Relaxed structures from a DFT study of S on Mo's site at the 1/2⟨111⟩ 71° mixed dislocation in Mo (Im-3m)

They can include metastable forms and reference structures, such as a clean host or a free molecule. Learned potentials proposed many of the starting structures, and made any amorphous part.

The defect in the dipole's cell (Mo608S), relaxed in PBEsol with the first 423 atoms held:
609
Lattice="37.2058 0 -0.4518 1.2365 31.0146 0.4354 0 0 8.1315" pbc="T T T"
Mo 36.503 13.11 -0.17
Mo 32.739 15.192 -0.154
Mo 25.064 1.937 -0.149
Mo 32.927 1.933 -0.083
Mo 28.993 4.07 -0.117
Mo 36.82 4.25 -0.085
Mo 21.181 4.267 -0.144
Mo 25.13 6.333 -0.12
Mo 32.86 6.316 -0.112
Mo 17.371 6.608 -0.111
Mo 28.992 8.49 -0.117
Mo 36.648 8.634 -0.127
Mo 21.357 8.67 -0.1
Mo 32.789 10.741 -0.128
Mo 25.204 10.775 -0.101
Mo 28.992 12.929 -0.115
Mo 21.506 13.174 -0.055
Mo 25.257 15.262 -0.067
Mo 13.905 9.036 0.001
Mo 17.725 11.089 -0.047
Mo 25.364 19.785 -0.009
Mo 10.41 11.468 0.111
Mo 25.914 24.302 0.098
Mo 22.092 26.64 0.133
Mo 6.924 9.01 0.228
Mo 2.95 15.581 0.2
Mo 26.207 28.594 0.22
Mo 22.271 30.952 0.219
Mo 3.434 6.584 0.337
Mo 3.089 11.046 0.273
Mo 30.236 26.26 0.323
Mo 30.23 30.675 0.32
Mo 3.693 2.279 0.429
Mo 7.634 4.643 0.438
Mo 34.261 28.602 0.422
Mo 38.205 30.953 0.424
Mo 34.562 24.32 0.545
Mo 11.747 2.535 0.604
Mo 19.779 2.158 0.719
Mo 15.888 4.507 0.737
Mo 11.963 6.821 0.708
Mo 35.222 15.301 0.719
Mo 35.098 19.82 0.652
Mo 31.366 21.813 0.748
Mo 27.685 1.873 0.775
Mo 35.569 2.031 0.842
Mo 31.592 4.093 0.797
Mo 23.794 4.17 0.767
Mo 27.705 6.286 0.785
Mo 35.445 6.386 0.794
Mo 19.969 6.503 0.786
Mo 31.546 8.502 0.784
Mo 23.896 8.584 0.795
Mo 16.336 8.886 0.841
Mo 27.727 10.72 0.792
Mo 35.31 10.815 0.764
Mo 20.198 10.967 0.831
Mo 31.505 12.939 0.774
Mo 23.987 13.062 0.827
Mo 27.742 15.172 0.808
Mo 31.481 17.376 0.753
Mo 27.792 19.628 0.838
Mo 20.321 15.509 0.894
Mo 24.059 17.587 0.887
Mo 24.305 22.133 0.948
Mo 9.275 9.206 1.041
Mo 12.848 11.391 0.952
Mo 1.182 26.657 0.961
Mo 5.542 11.198 1.137
Mo 1.664 17.777 1.082
Mo 28.678 24.198 1.081
Mo 24.753 26.512 1.052
Mo 20.862 28.861 1.069
Mo 24.936 30.825 1.146
Mo 6.079 6.699 1.244
Mo 1.978 8.735 1.219
Mo 1.771 13.242 1.159
Mo 28.894 28.484 1.185
Mo 2.253 4.361 1.279
Mo 32.871 30.719 1.268
Mo 2.436 0.066 1.365
Mo 6.379 2.417 1.367
Mo 33.007 26.376 1.351
Mo 36.948 28.74 1.36
Mo 10.405 4.759 1.465
Mo 37.551 19.973 1.516
Mo 37.207 24.435 1.452
Mo 18.37 0.067 1.57
Mo 22.428 2.039 1.639
Mo 14.434 2.425 1.569
Mo 37.691 15.438 1.589
Mo 33.953 17.482 1.607
Mo 33.717 22.009 1.561
Mo 30.302 1.872 1.702
Mo 26.396 4.1 1.68
Mo 34.199 4.157 1.712
Mo 18.549 4.379 1.656
Mo 30.28 6.28 1.691
Mo 22.553 6.41 1.687
Mo 14.726 6.717 1.691
Mo 26.442 8.519 1.693
Mo 34.1 8.553 1.686
Mo 18.83 8.77 1.719
Mo 30.258 10.707 1.687
Mo 22.694 10.862 1.719
Mo 26.483 12.975 1.71
Mo 34.012 13.005 1.66
Mo 30.241 15.144 1.683
Mo 30.231 19.551 1.678
Mo 15.277 11.234 1.798
Mo 19.039 13.299 1.776
Mo 22.786 15.382 1.77
Mo 26.517 17.452 1.752
Mo 22.916 19.93 1.836
Mo 26.736 21.983 1.788
Mo 11.562 9.219 1.891
Mo 23.269 24.411 1.9
Mo 7.973 11.368 1.982
Mo 4.231 13.387 2.03
Mo 27.464 26.366 2.005
Mo 23.527 28.731 1.992
Mo 0.83 6.478 2.149
Mo 4.482 8.855 2.097
Mo 0.609 10.919 2.105
Mo 27.591 30.718 2.084
Mo 1.02 2.149 2.216
Mo 4.919 4.491 2.198
Mo 8.834 6.815 2.218
Mo 31.571 28.487 2.169
Mo 35.532 30.827 2.206
Mo 9.07 2.532 2.331
Mo 31.807 24.203 2.282
Mo 35.722 26.528 2.302
Mo 36.159 22.164 2.403
Mo 17.114 2.289 2.507
Mo 13.177 4.653 2.495
Mo 36.503 13.11 2.54
Mo 36.41 17.632 2.47
Mo 32.668 19.651 2.517
Mo 25.064 1.937 2.562
Mo 32.927 1.933 2.628
Mo 28.993 4.07 2.593
Mo 36.82 4.25 2.625
Mo 21.181 4.267 2.567
Mo 25.13 6.333 2.59
Mo 32.86 6.316 2.599
Mo 17.371 6.608 2.6
Mo 28.992 8.49 2.594
Mo 36.648 8.634 2.584
Mo 21.357 8.67 2.61
Mo 32.789 10.741 2.583
Mo 25.204 10.775 2.61
Mo 28.992 12.929 2.596
Mo 32.739 15.192 2.556
Mo 25.257 15.262 2.644
Mo 28.991 17.365 2.607
Mo 29.079 21.8 2.609
Mo 13.905 9.036 2.712
Mo 17.725 11.089 2.663
Mo 21.506 13.174 2.656
Mo 25.364 19.785 2.702
Mo 2.414 28.87 2.735
Mo 10.41 11.467 2.822
Mo 25.915 24.302 2.808
Mo 22.092 26.64 2.843
Mo 6.924 9.01 2.939
Mo 2.95 15.581 2.911
Mo 26.207 28.594 2.931
Mo 22.271 30.952 2.93
Mo 3.434 6.584 3.047
Mo 3.089 11.046 2.983
Mo 30.236 26.26 3.034
Mo 30.23 30.675 3.031
Mo 3.693 2.279 3.139
Mo 7.634 4.643 3.148
Mo 34.261 28.602 3.132
Mo 38.205 30.953 3.135
Mo 11.747 2.535 3.315
Mo 34.562 24.32 3.256
Mo 19.779 2.158 3.43
Mo 15.888 4.507 3.448
Mo 11.963 6.821 3.419
Mo 35.222 15.301 3.429
Mo 35.098 19.82 3.363
Mo 27.685 1.873 3.485
Mo 31.592 4.093 3.508
Mo 23.794 4.17 3.477
Mo 27.705 6.286 3.495
Mo 35.445 6.386 3.505
Mo 19.969 6.503 3.497
Mo 31.546 8.502 3.495
Mo 23.896 8.584 3.505
Mo 27.727 10.72 3.502
Mo 35.31 10.815 3.475
Mo 20.198 10.967 3.542
Mo 31.505 12.939 3.485
Mo 23.987 13.062 3.537
Mo 27.742 15.172 3.518
Mo 31.481 17.376 3.464
Mo 27.792 19.628 3.548
Mo 31.366 21.813 3.458
Mo 35.569 2.031 3.553
Mo 16.336 8.886 3.552
Mo 20.321 15.509 3.605
Mo 24.059 17.587 3.598
Mo 12.848 11.391 3.662
Mo 24.305 22.133 3.658
Mo 1.182 26.657 3.671
Mo 9.274 9.205 3.752
Mo 5.542 11.198 3.848
Mo 1.664 17.777 3.792
Mo 28.677 24.197 3.791
Mo 24.753 26.512 3.762
Mo 20.862 28.861 3.78
Mo 1.978 8.735 3.929
Mo 1.771 13.242 3.869
Mo 28.894 28.484 3.895
Mo 24.936 30.825 3.857
Mo 2.253 4.361 3.99
Mo 6.079 6.699 3.954
Mo 32.871 30.719 3.978
Mo 2.436 0.066 4.075
Mo 6.379 2.417 4.078
Mo 33.007 26.376 4.062
Mo 36.948 28.74 4.071
Mo 10.405 4.759 4.176
Mo 37.551 19.973 4.227
Mo 37.207 24.435 4.163
Mo 18.37 0.067 4.28
Mo 22.428 2.039 4.349
Mo 14.434 2.425 4.279
Mo 37.691 15.438 4.299
Mo 33.953 17.482 4.318
Mo 33.717 22.009 4.271
Mo 30.302 1.872 4.413
Mo 26.396 4.1 4.39
Mo 34.199 4.157 4.423
Mo 18.549 4.379 4.367
Mo 30.28 6.28 4.402
Mo 22.553 6.41 4.398
Mo 14.726 6.717 4.402
Mo 26.442 8.519 4.404
Mo 34.1 8.553 4.396
Mo 18.83 8.77 4.429
Mo 30.258 10.707 4.397
Mo 22.694 10.862 4.429
Mo 26.483 12.975 4.42
Mo 34.012 13.005 4.37
Mo 30.241 15.144 4.393
Mo 30.231 19.551 4.388
Mo 15.277 11.234 4.509
Mo 19.039 13.299 4.487
Mo 22.786 15.382 4.48
Mo 26.517 17.452 4.462
Mo 22.916 19.93 4.547
Mo 26.736 21.983 4.498
Mo 11.562 9.219 4.602
Mo 23.269 24.411 4.61
Mo 7.973 11.368 4.693
Mo 4.231 13.387 4.741
Mo 27.464 26.366 4.715
Mo 23.527 28.731 4.703
Mo 4.482 8.855 4.808
Mo 0.609 10.919 4.816
Mo 27.591 30.718 4.794
Mo 1.02 2.149 4.926
Mo 4.919 4.491 4.909
Mo 0.83 6.478 4.86
Mo 8.834 6.815 4.928
Mo 31.571 28.487 4.879
Mo 35.532 30.827 4.917
Mo 9.07 2.532 5.041
Mo 31.806 24.204 4.992
Mo 35.722 26.528 5.012
Mo 36.159 22.164 5.113
Mo 17.114 2.289 5.218
Mo 13.177 4.653 5.205
Mo 36.41 17.632 5.18
Mo 32.668 19.651 5.228
Mo 25.064 1.937 5.272
Mo 32.927 1.933 5.338
Mo 28.993 4.07 5.304
Mo 36.82 4.25 5.336
Mo 21.181 4.267 5.277
Mo 25.13 6.333 5.301
Mo 32.86 6.316 5.309
Mo 17.371 6.608 5.31
Mo 28.992 8.49 5.304
Mo 36.648 8.634 5.294
Mo 21.357 8.67 5.321
Mo 32.788 10.741 5.293
Mo 25.204 10.775 5.32
Mo 28.992 12.929 5.307
Mo 36.503 13.11 5.251
Mo 32.739 15.192 5.267
Mo 28.991 17.365 5.318
Mo 29.079 21.8 5.319
Mo 13.905 9.036 5.422
Mo 17.725 11.089 5.374
Mo 21.506 13.174 5.366
Mo 25.257 15.262 5.354
Mo 25.364 19.785 5.412
Mo 2.414 28.87 5.445
Mo 10.41 11.467 5.532
Mo 25.914 24.302 5.519
Mo 6.924 9.01 5.649
Mo 2.95 15.581 5.621
Mo 22.092 26.64 5.554
Mo 26.207 28.594 5.641
Mo 22.271 30.952 5.64
Mo 3.089 11.046 5.694
Mo 30.235 26.26 5.744
Mo 30.23 30.675 5.741
Mo 3.693 2.279 5.85
Mo 3.434 6.584 5.758
Mo 34.261 28.602 5.843
Mo 38.205 30.953 5.845
Mo 7.634 4.642 5.859
Mo 11.747 2.535 6.025
Mo 34.561 24.32 5.966
Mo 19.779 2.158 6.14
Mo 11.963 6.821 6.129
Mo 35.222 15.301 6.14
Mo 35.098 19.82 6.073
Mo 27.685 1.873 6.196
Mo 31.592 4.093 6.218
Mo 23.794 4.17 6.188
Mo 15.888 4.507 6.158
Mo 27.705 6.286 6.206
Mo 35.445 6.386 6.215
Mo 19.969 6.503 6.207
Mo 31.546 8.502 6.205
Mo 23.896 8.584 6.216
Mo 27.727 10.72 6.213
Mo 35.31 10.815 6.185
Mo 31.505 12.939 6.195
Mo 23.987 13.062 6.248
Mo 27.742 15.172 6.229
Mo 31.481 17.376 6.174
Mo 31.366 21.813 6.169
Mo 35.569 2.031 6.263
Mo 16.336 8.886 6.262
Mo 20.198 10.967 6.252
Mo 20.321 15.509 6.315
Mo 24.059 17.587 6.308
Mo 27.792 19.628 6.259
Mo 12.848 11.39 6.373
Mo 24.305 22.133 6.369
Mo 1.182 26.657 6.382
Mo 9.274 9.206 6.463
Mo 1.664 17.777 6.503
Mo 28.677 24.197 6.502
Mo 24.753 26.512 6.473
Mo 20.862 28.861 6.49
Mo 1.978 8.735 6.64
Mo 5.542 11.198 6.558
Mo 1.771 13.242 6.58
Mo 28.894 28.484 6.606
Mo 24.936 30.826 6.567
Mo 2.253 4.361 6.7
Mo 6.079 6.699 6.665
Mo 32.871 30.719 6.689
Mo 2.436 0.066 6.786
Mo 6.379 2.417 6.789
Mo 33.007 26.376 6.772
Mo 36.948 28.74 6.781
Mo 10.405 4.758 6.887
Mo 37.551 19.973 6.937
Mo 37.207 24.435 6.873
Mo 18.37 0.067 6.991
Mo 14.434 2.425 6.99
Mo 37.691 15.438 7.009
Mo 33.953 17.482 7.028
Mo 33.717 22.009 6.981
Mo 30.302 1.872 7.124
Mo 22.428 2.039 7.06
Mo 26.396 4.1 7.101
Mo 34.199 4.157 7.134
Mo 18.549 4.379 7.078
Mo 30.28 6.28 7.113
Mo 22.553 6.41 7.109
Mo 14.726 6.717 7.113
Mo 26.442 8.519 7.115
Mo 34.1 8.553 7.107
Mo 18.83 8.77 7.14
Mo 30.258 10.707 7.108
Mo 22.694 10.862 7.14
Mo 26.483 12.975 7.131
Mo 34.012 13.005 7.081
Mo 30.241 15.144 7.104
Mo 30.231 19.551 7.098
Mo 15.277 11.234 7.22
Mo 19.039 13.299 7.198
Mo 22.786 15.382 7.191
Mo 26.517 17.452 7.172
Mo 26.736 21.983 7.208
Mo 11.562 9.219 7.313
Mo 22.916 19.93 7.257
Mo 23.269 24.411 7.32
Mo 7.973 11.368 7.404
Mo 27.464 26.366 7.425
Mo 23.527 28.731 7.413
Mo 4.482 8.855 7.519
Mo 0.609 10.919 7.527
Mo 4.231 13.387 7.452
Mo 27.591 30.718 7.504
Mo 1.02 2.149 7.637
Mo 4.919 4.491 7.62
Mo 0.83 6.478 7.571
Mo 8.834 6.815 7.639
Mo 31.571 28.487 7.589
Mo 35.532 30.827 7.627
Mo 31.807 24.204 7.702
Mo 35.722 26.528 7.722
Mo 9.07 2.532 7.752
Mo 36.159 22.164 7.823
Mo 17.114 2.289 7.929
Mo 13.177 4.653 7.916
Mo 36.41 17.632 7.89
Mo 32.668 19.651 7.938
Mo 28.991 17.365 8.028
Mo 29.078 21.8 8.029
Mo 2.414 28.87 8.156
Mo 14.124 13.568 0.038
Mo 17.855 15.639 0.019
Mo 21.601 17.72 0.012
Mo 10.401 15.876 0.107
Mo 21.808 22.249 0.071
Mo 6.689 13.538 0.183
Mo 7.77 0.299 0.522
Mo 15.705 0.193 0.642
Mo 16.581 13.433 0.901
Mo 5.074 28.986 0.947
Mo 9.16 13.644 1.036
Mo 12.897 15.85 0.98
Mo 16.651 17.961 0.962
Mo 9.137 18.08 1.016
Mo 20.441 20.054 0.958
Mo 5.338 20.205 1.024
Mo 12.9 20.32 1
Mo 1.458 22.284 1.021
Mo 16.741 22.434 0.997
Mo 9.135 22.517 1.014
Mo 20.67 24.515 1.003
Mo 5.201 24.632 0.994
Mo 12.913 24.697 1.013
Mo 16.842 26.844 1.021
Mo 9.052 26.923 0.995
Mo 12.954 29.14 1.013
Mo 5.42 15.719 1.07
Mo 10.411 0.341 1.469
Mo 19.133 17.847 1.843
Mo 11.65 13.656 1.893
Mo 7.906 15.833 1.946
Mo 15.381 15.764 1.852
Mo 11.65 18.102 1.903
Mo 7.866 20.284 1.917
Mo 15.424 20.25 1.889
Mo 19.275 22.35 1.892
Mo 4.002 22.385 1.912
S 11.645 22.608 1.925
Mo 7.794 24.696 1.9
Mo 15.498 24.678 1.908
Mo 3.824 26.768 1.874
Mo 19.457 26.751 1.932
Mo 11.648 26.935 1.905
Mo 7.719 29.08 1.875
Mo 15.573 29.075 1.933
Mo 4.141 17.91 1.959
Mo 5.109 0.192 2.294
Mo 13.05 0.299 2.415
Mo 14.124 13.569 2.748
Mo 17.854 15.638 2.729
Mo 21.601 17.721 2.723
Mo 10.401 15.879 2.817
Mo 6.633 18.018 2.839
Mo 14.159 18.041 2.789
Mo 2.828 20.101 2.845
Mo 17.941 20.159 2.781
Mo 10.401 20.34 2.809
Mo 21.81 22.249 2.781
Mo 6.544 22.464 2.81
Mo 14.156 22.5 2.796
Mo 2.607 24.54 2.801
Mo 18.083 24.608 2.811
Mo 10.383 24.703 2.798
Mo 6.446 26.858 2.787
Mo 14.243 26.916 2.814
Mo 10.341 29.142 2.796
Mo 6.688 13.537 2.893
Mo 18.211 28.979 2.859
Mo 7.771 0.298 3.232
Mo 15.704 0.192 3.352
Mo 16.581 13.433 3.611
Mo 9.16 13.644 3.746
Mo 12.898 15.848 3.691
Mo 16.653 17.959 3.672
Mo 9.146 18.096 3.721
Mo 20.441 20.053 3.668
Mo 5.335 20.204 3.734
Mo 12.925 20.27 3.729
Mo 1.459 22.284 3.731
Mo 16.728 22.435 3.701
Mo 9.067 22.51 3.742
Mo 20.67 24.515 3.713
Mo 5.2 24.632 3.705
Mo 12.952 24.757 3.744
Mo 16.845 26.846 3.73
Mo 9.057 26.915 3.701
Mo 5.074 28.986 3.657
Mo 12.955 29.143 3.723
Mo 5.42 15.72 3.781
Mo 10.41 0.341 4.179
Mo 11.649 13.656 4.604
Mo 15.383 15.76 4.565
Mo 19.133 17.847 4.555
Mo 11.648 18.09 4.615
Mo 15.436 20.247 4.599
Mo 7.854 20.274 4.628
Mo 19.282 22.349 4.601
Mo 3.999 22.385 4.625
Mo 11.647 22.529 4.596
Mo 7.786 24.703 4.61
Mo 15.512 24.681 4.619
Mo 3.824 26.768 4.585
Mo 19.458 26.75 4.643
Mo 11.643 26.946 4.615
Mo 7.716 29.085 4.583
Mo 15.574 29.077 4.645
Mo 7.902 15.827 4.654
Mo 4.141 17.909 4.67
Mo 5.111 0.19 5.004
Mo 13.049 0.3 5.125
Mo 17.855 15.638 5.438
Mo 21.601 17.721 5.433
Mo 14.123 13.567 5.457
Mo 10.398 15.882 5.525
Mo 6.638 18.018 5.548
Mo 14.153 18.053 5.497
Mo 17.942 20.164 5.489
Mo 10.39 20.32 5.511
Mo 21.808 22.249 5.491
Mo 6.554 22.464 5.522
Mo 14.187 22.497 5.502
Mo 2.606 24.541 5.511
Mo 18.08 24.604 5.52
Mo 10.366 24.729 5.505
Mo 6.451 26.86 5.496
Mo 14.239 26.909 5.527
Mo 10.339 29.138 5.506
Mo 6.689 13.538 5.603
Mo 2.827 20.1 5.555
Mo 18.212 28.978 5.569
Mo 7.77 0.299 5.944
Mo 15.703 0.191 6.063
Mo 16.581 13.434 6.323
Mo 12.9 15.854 6.405
Mo 16.645 17.961 6.385
Mo 9.143 18.09 6.439
Mo 20.442 20.052 6.38
Mo 5.337 20.211 6.447
Mo 12.908 20.307 6.429
Mo 1.46 22.284 6.443
Mo 16.732 22.435 6.417
Mo 9.108 22.514 6.439
Mo 20.671 24.515 6.425
Mo 5.205 24.627 6.417
Mo 12.93 24.721 6.436
Mo 16.837 26.846 6.443
Mo 9.055 26.916 6.415
Mo 5.073 28.986 6.369
Mo 12.957 29.136 6.435
Mo 9.161 13.643 6.458
Mo 5.419 15.719 6.492
Mo 10.411 0.341 6.889
Mo 11.65 13.656 7.313
Mo 15.384 15.757 7.276
Mo 19.132 17.846 7.264
Mo 11.651 18.09 7.324
Mo 15.436 20.24 7.309
Mo 7.855 20.282 7.339
Mo 19.278 22.35 7.311
Mo 3.995 22.385 7.335
Mo 11.65 22.529 7.344
Mo 7.78 24.698 7.321
Mo 15.505 24.686 7.33
Mo 3.823 26.767 7.294
Mo 11.653 26.946 7.327
Mo 7.719 29.081 7.294
Mo 7.904 15.83 7.365
Mo 4.141 17.91 7.379
Mo 19.457 26.751 7.353
Mo 15.577 29.081 7.356
Mo 5.11 0.19 7.715
Mo 13.05 0.299 7.836
Mo 14.149 18.061 8.215
Mo 17.945 20.158 8.202
Mo 10.376 20.288 8.213
Mo 6.559 22.466 8.237
Mo 14.223 22.492 8.2
Mo 2.607 24.54 8.223
Mo 18.084 24.609 8.233
Mo 10.344 24.762 8.196
Mo 6.444 26.86 8.209
Mo 14.236 26.907 8.24
Mo 10.341 29.145 8.218
Mo 6.631 18.016 8.261
Mo 2.828 20.101 8.267
Mo 18.211 28.979 8.28

The defect in the perfect supercell (Mo215S), relaxed in PBEsol with the first 36 atoms held:
216
Lattice="20.444 0 -0.9035 11.4997 19.9182 0 0 0 8.1315" pbc="T T T"
Mo 7.667 8.853 0
Mo 11.5 11.066 0
Mo 23 13.279 0
Mo 19.166 15.492 0
Mo 10.222 8.853 0.904
Mo 6.389 11.066 0.904
Mo 17.889 13.279 0.904
Mo 21.722 15.492 0.904
Mo 8.944 6.639 1.807
Mo 8.944 11.066 1.807
Mo 20.444 13.279 1.807
Mo 20.444 17.705 1.807
Mo 7.667 8.853 2.711
Mo 11.5 11.066 2.711
Mo 23 13.279 2.711
Mo 19.166 15.492 2.711
Mo 10.222 8.853 3.614
Mo 6.389 11.066 3.614
Mo 17.889 13.279 3.614
Mo 21.722 15.492 3.614
Mo 8.944 6.639 4.518
Mo 8.944 11.066 4.518
Mo 20.444 13.279 4.518
Mo 20.444 17.705 4.518
Mo 7.667 8.853 5.421
Mo 11.5 11.066 5.421
Mo 23 13.279 5.421
Mo 19.166 15.492 5.421
Mo 10.222 8.853 6.325
Mo 6.389 11.066 6.325
Mo 17.889 13.279 6.325
Mo 21.722 15.492 6.325
Mo 8.944 6.639 7.228
Mo 8.944 11.066 7.228
Mo 20.444 13.279 7.228
Mo 20.444 17.705 7.228
Mo 20.428 0.027 -0.898
Mo 7.666 0.001 0
Mo 15.347 0.007 0.004
Mo 3.831 2.214 0.001
Mo 11.508 2.212 -0.002
S 19.163 2.198 0.013
Mo 7.665 4.425 0
Mo 15.346 4.419 0.002
Mo 22.986 4.42 -0.003
Mo 3.83 6.637 0
Mo 11.502 6.637 -0.001
Mo 19.167 6.624 0
Mo 15.338 8.847 0.005
Mo 22.996 8.848 -0.004
Mo 19.167 11.063 0
Mo 7.666 13.28 0.002
Mo 15.333 13.277 -0.001
Mo 11.498 15.496 0.001
Mo 26.837 15.497 0.004
Mo 15.329 17.709 0
Mo 23.002 17.707 0
Mo 30.666 17.721 0.001
Mo 2.543 0.008 0.902
Mo 10.223 0.001 0.904
Mo 17.908 0.036 0.897
Mo 6.38 2.214 0.906
Mo 14.055 2.213 0.903
Mo 21.68 2.215 0.896
Mo 10.222 4.425 0.904
Mo 17.906 4.395 0.899
Mo 6.386 6.638 0.904
Mo 14.059 6.636 0.904
Mo 21.721 6.639 0.9
Mo 17.891 8.848 0.903
Mo 14.056 11.068 0.905
Mo 21.723 11.065 0.902
Mo 10.221 13.281 0.904
Mo 25.555 13.279 0.905
Mo 14.051 15.498 0.899
Mo 17.886 17.707 0.904
Mo 25.558 17.708 0.904
Mo 5.106 0.002 1.807
Mo 12.78 0 1.808
Mo 8.945 2.214 1.806
Mo 16.579 2.215 1.837
Mo 5.104 4.426 1.806
Mo 12.779 4.425 1.808
Mo 20.457 4.451 1.831
Mo 16.62 6.625 1.806
Mo 5.11 8.852 1.807
Mo 12.778 8.852 1.807
Mo 20.443 8.851 1.806
Mo 16.612 11.063 1.807
Mo 24.277 11.065 1.807
Mo 12.778 13.28 1.808
Mo 28.11 13.282 1.808
Mo 8.946 15.497 1.807
Mo 16.61 15.493 1.807
Mo 24.279 15.494 1.807
Mo 12.777 17.706 1.805
Mo 28.118 17.719 1.807
Mo 7.667 0.001 2.71
Mo 3.814 2.215 2.707
Mo 11.503 2.213 2.71
Mo 19.162 2.211 2.693
Mo 7.667 4.425 2.711
Mo 15.334 4.428 2.712
Mo 3.832 6.638 2.709
Mo 11.502 6.639 2.711
Mo 19.163 6.638 2.71
Mo 22.997 8.848 2.708
Mo 15.333 8.852 2.712
Mo 19.167 11.062 2.711
Mo 15.332 13.28 2.71
Mo 11.499 15.496 2.711
Mo 26.833 15.493 2.712
Mo 15.332 17.707 2.709
Mo 23.001 17.706 2.711
Mo 30.662 17.706 2.711
Mo 11.514 19.894 2.737
Mo 26.836 19.914 2.711
Mo 2.556 0.004 3.612
Mo 10.223 0 3.613
Mo 17.894 0.01 3.605
Mo 6.389 2.213 3.615
Mo 14.068 2.212 3.614
Mo 21.71 2.213 3.6
Mo 2.555 4.424 3.612
Mo 10.222 4.426 3.613
Mo 17.895 4.417 3.605
Mo 6.387 6.638 3.614
Mo 14.064 6.636 3.613
Mo 21.717 6.632 3.611
Mo 17.887 8.844 3.612
Mo 14.057 11.065 3.615
Mo 21.722 11.066 3.613
Mo 10.22 13.282 3.615
Mo 25.556 13.281 3.614
Mo 14.053 15.495 3.612
Mo 29.386 15.5 3.613
Mo 17.888 17.707 3.615
Mo 25.564 17.708 3.613
Mo 5.105 0.007 4.515
Mo 12.784 0.005 4.521
Mo 20.439 0.01 4.528
Mo 8.944 2.213 4.518
Mo 16.623 2.215 4.532
Mo 5.105 4.421 4.515
Mo 12.784 4.42 4.521
Mo 20.438 4.417 4.527
Mo 16.617 6.63 4.52
Mo 24.268 6.637 4.519
Mo 20.447 8.844 4.519
Mo 5.111 8.852 4.517
Mo 12.777 8.852 4.519
Mo 16.612 11.065 4.518
Mo 24.277 11.064 4.518
Mo 12.776 13.279 4.517
Mo 16.611 15.493 4.516
Mo 24.278 15.493 4.519
Mo 12.772 17.715 4.516
Mo 28.115 17.713 4.521
Mo 7.666 0 5.422
Mo 15.333 0.003 5.423
Mo 3.82 2.215 5.421
Mo 11.5 2.213 5.421
Mo 19.17 2.215 5.443
Mo 7.666 4.426 5.423
Mo 15.333 4.422 5.424
Mo 22.997 4.43 5.42
Mo 11.5 6.638 5.421
Mo 19.17 6.639 5.421
Mo 15.336 8.849 5.423
Mo 23 8.853 5.42
Mo 19.168 11.063 5.42
Mo 7.666 13.28 5.423
Mo 15.332 13.28 5.42
Mo 11.501 15.501 5.423
Mo 26.836 15.497 5.424
Mo 15.324 17.708 5.423
Mo 23.001 17.707 5.421
Mo 2.554 -0.001 6.323
Mo 10.222 0.002 6.325
Mo 6.385 2.214 6.325
Mo 14.074 2.212 6.328
Mo 10.222 4.425 6.325
Mo 17.878 4.449 6.3
Mo 6.387 6.639 6.324
Mo 14.056 6.638 6.327
Mo 21.714 6.625 6.326
Mo 17.89 8.848 6.324
Mo 14.057 11.064 6.325
Mo 21.722 11.063 6.324
Mo 10.221 13.283 6.324
Mo 25.555 13.28 6.325
Mo 14.056 15.492 6.324
Mo 10.226 17.706 6.326
Mo 17.886 17.706 6.324
Mo 25.557 17.707 6.327
Mo 29.375 19.896 6.298
Mo 5.109 0.001 7.228
Mo 12.784 0 7.229
Mo 1.306 2.215 7.198
Mo 8.943 2.213 7.229
Mo 16.648 2.211 7.236
Mo 5.108 4.426 7.227
Mo 12.783 4.425 7.229
Mo 20.429 4.398 7.233
Mo 16.612 6.638 7.231
Mo 20.442 8.848 7.229
Mo 5.111 8.851 7.228
Mo 12.778 8.852 7.228
Mo 16.611 11.064 7.227
Mo 24.278 11.066 7.227
Mo 12.777 13.281 7.228
Mo 8.946 15.494 7.229
Mo 16.61 15.492 7.229
Mo 24.279 15.493 7.229
Mo 12.769 17.718 7.23
Mo 28.113 17.707 7.233
